Relaxed surfaces of AuO4Y2K (P-3m1)

Miller indices refer to the conventional cell with roughly a = 3.5 Å, c = 12.1 Å. A slab's termination, or an adsorbate's site, needn't be the most stable one. Unless it was free, the lattice is the bulk crystal's, which may come from another functional.

A (0001) slab (2 Au, 2 K, 8 O and 4 Y atoms), relaxed in r2SCAN:
16
Lattice="3.5009 0 0 0 6.0638 0 0 0 27.8" pbc="T T F"
K 0 0.261 8.093
O 1.75 5.204 9.64
O 0 1.953 9.879
Y 0 4.05 10.689
Y 1.75 1.046 11.062
O 1.75 3.166 11.827
O 0 5.966 11.934
Au 1.75 3.162 13.849
Au 0 5.934 13.951
O 1.75 3.129 15.866
O 0 5.93 15.973
Y 0 1.986 16.738
Y 1.75 5.046 17.111
O 1.75 1.079 17.921
O 0 3.891 18.16
K 1.75 2.771 19.707

A (0001) slab (1 Au, 1 K, 4 O and 2 Y atoms), relaxed in r2SCAN with the first 3 atoms held:
8
Lattice="3.5009 0 0 -1.7505 3.0319 0 0 0 25.8617" pbc="T T F"
Y 1.75 1.011 10.867
O 0 0 11.877
Au 0 0 13.9
K 0 0 7.866
O 0 2.021 9.602
O 0 0 15.85
Y 0 2.021 17.107
O 1.75 1.011 17.907

A (01-12) slab (4 Au, 4 K, 16 O and 8 Y atoms), relaxed in r2SCAN:
32
Lattice="3.5009 0 0 0 13.6597 0 0 0 25.5066" pbc="T T F"
O 0 1.875 7.918
K 1.75 6.785 8.432
Y 1.75 3.047 8.475
Au 0 0.026 8.708
O 0 4.623 8.737
O 0 8.952 8.885
Y 1.75 10.294 9.177
O 0 11.78 9.422
O 1.75 3.222 10.645
Y 0 4.64 11.003
Au 1.75 1.37 11.444
O 1.75 10.371 11.361
O 1.75 6.047 11.465
K 0 8.147 11.462
Y 0 11.887 11.701
O 1.75 13.175 12.23
O 0 4.522 13.277
Y 1.75 5.81 13.806
K 1.75 9.551 14.045
O 0 11.65 14.041
Au 0 2.667 14.062
O 0 7.327 14.146
Y 1.75 13.057 14.504
O 0 0.816 14.862
O 1.75 5.918 16.085
Y 0 7.404 16.33
O 1.75 8.745 16.621
Au 1.75 4.012 16.798
O 1.75 13.074 16.77
Y 0 0.991 17.031
K 0 10.912 17.075
O 1.75 2.163 17.589

A (01-13) slab (10 Au, 10 K, 40 O and 20 Y atoms), relaxed in r2SCAN:
80
Lattice="7.0019 0 0 -1.7505 15.2496 0 0 0 27.7277" pbc="T T F"
K 0 4.293 7.336
O 0.059 15.058 7.839
O 3.441 15.058 7.838
Y 3.501 1.18 8.133
O 1.65 2.591 8.193
O 5.351 2.591 8.192
Y 0 0.927 8.354
Au 0.043 13.442 9.016
Au 3.457 13.442 9.015
K 1.778 6.754 10.13
K 5.225 6.758 10.129
O -0.003 8.898 10.062
O 3.504 8.903 10.078
Y 1.75 10.276 10.148
Y 5.252 10.287 10.143
O 0.007 11.763 10.154
O 3.494 11.762 10.152
O 3.501 1.687 10.262
O -0.001 1.705 10.408
Y 1.757 3.153 10.369
Y 5.244 3.154 10.368
O 0 4.656 10.493
O 3.501 4.638 10.594
Au 0 0.057 11.546
Au 3.501 0.053 11.457
O 1.75 10.708 12.292
O 5.252 10.71 12.285
Y 0.005 12.273 12.374
Y 3.496 12.273 12.373
O 1.74 3.436 12.641
O 5.262 3.436 12.641
O 5.251 13.621 12.638
O 1.751 13.657 12.635
K -0.002 8.487 12.723
K 3.503 8.487 12.733
Y 0 4.859 12.849
Y 3.501 4.844 12.86
O 1.745 6.376 13.032
O 5.256 6.375 13.033
Au 1.75 1.808 13.864
Au 5.251 1.808 13.864
O 0.005 12.491 14.696
O 3.496 12.491 14.694
Y 1.751 14.008 14.879
Y 5.251 14.022 14.868
K 1.752 10.38 15.005
K 5.25 10.38 14.994
O 1.761 0.18 15.087
O 5.241 0.181 15.087
O 0 5.21 15.092
O 3.501 5.245 15.089
Y 1.746 6.593 15.353
Y 5.256 6.593 15.355
O 0.001 8.158 15.435
O 3.5 8.156 15.442
Au 3.501 3.56 16.182
Au 0 3.563 16.271
O 5.252 14.228 17.134
O 1.75 14.21 17.235
O 3.501 1.912 17.32
Y 1.744 0.464 17.359
Y 5.259 0.463 17.36
O 0 1.93 17.466
O 1.743 7.104 17.573
O 5.259 7.104 17.576
Y 0 8.59 17.58
Y 3.501 8.579 17.585
K -0.028 12.113 17.598
K 3.528 12.108 17.598
O 1.753 9.968 17.665
O 5.249 9.963 17.65
Au 1.707 5.424 18.712
Au 5.295 5.424 18.713
Y 3.501 2.69 19.374
O 1.851 1.026 19.535
O 5.151 1.025 19.535
Y 0 2.437 19.595
O 1.691 3.809 19.888
O 5.311 3.808 19.889
K 1.75 14.573 20.392

A (01-11) slab (8 Au, 8 K, 32 O and 16 Y atoms), relaxed in r2SCAN:
64
Lattice="7.0019 0 0 -1.7505 12.6099 0 0 0 27.3318" pbc="T T F"
K 0.001 6.57 7.259
O 1.663 8.193 8.394
O 5.34 8.192 8.395
O -0.002 2.031 8.759
O 3.503 2.022 8.755
Y 3.501 9.244 9.01
Y 0 9.452 9.067
Au 3.537 0.078 9.269
Au 6.966 0.083 9.267
Y 1.757 2.962 9.661
Y 5.245 2.974 9.662
O 1.824 10.711 9.7
O 5.179 10.714 9.697
O 0.001 4.47 10.211
O 3.5 4.42 10.281
K 1.769 6.563 10.521
K 5.234 6.567 10.526
O -0.001 8.842 11.183
O 3.502 8.768 11.173
O 1.735 2.685 11.825
O 5.267 2.682 11.824
Y 1.764 10.164 11.89
Y 5.238 10.167 11.888
Au 1.742 0.711 12.237
Au 5.26 0.709 12.251
Y 0 4.009 12.467
Y 3.501 3.971 12.49
O 0.001 11.349 12.638
O 3.501 11.348 12.676
O 1.751 5.299 13.19
O 5.251 5.298 13.19
K 0 7.411 13.662
K 3.501 7.385 13.67
O 1.75 9.498 14.142
O 5.252 9.498 14.142
O 0 3.449 14.656
O 3.5 3.448 14.694
Y 0 10.825 14.842
Y 3.501 10.788 14.865
Au -0.009 1.478 15.081
Au 3.509 1.476 15.094
Y 1.737 4.632 15.442
Y 5.264 4.63 15.443
O 1.766 12.112 15.507
O 5.236 12.115 15.508
O 3.502 5.955 16.149
O -0.001 6.029 16.159
K 1.732 8.234 16.811
K 5.269 8.229 16.806
O 3.5 10.327 17.12
O 0.001 10.377 17.051
O 1.677 4.086 17.632
O 5.324 4.082 17.635
Y 1.744 11.835 17.67
Y 5.258 11.823 17.67
Au 1.714 2.109 18.063
Au 5.287 2.104 18.065
Y 3.501 5.345 18.265
Y -0.001 5.552 18.322
O 1.749 0.165 18.577
O 5.253 0.156 18.573
O 1.838 6.604 18.938
O 5.162 6.604 18.937
K 3.5 8.227 20.072
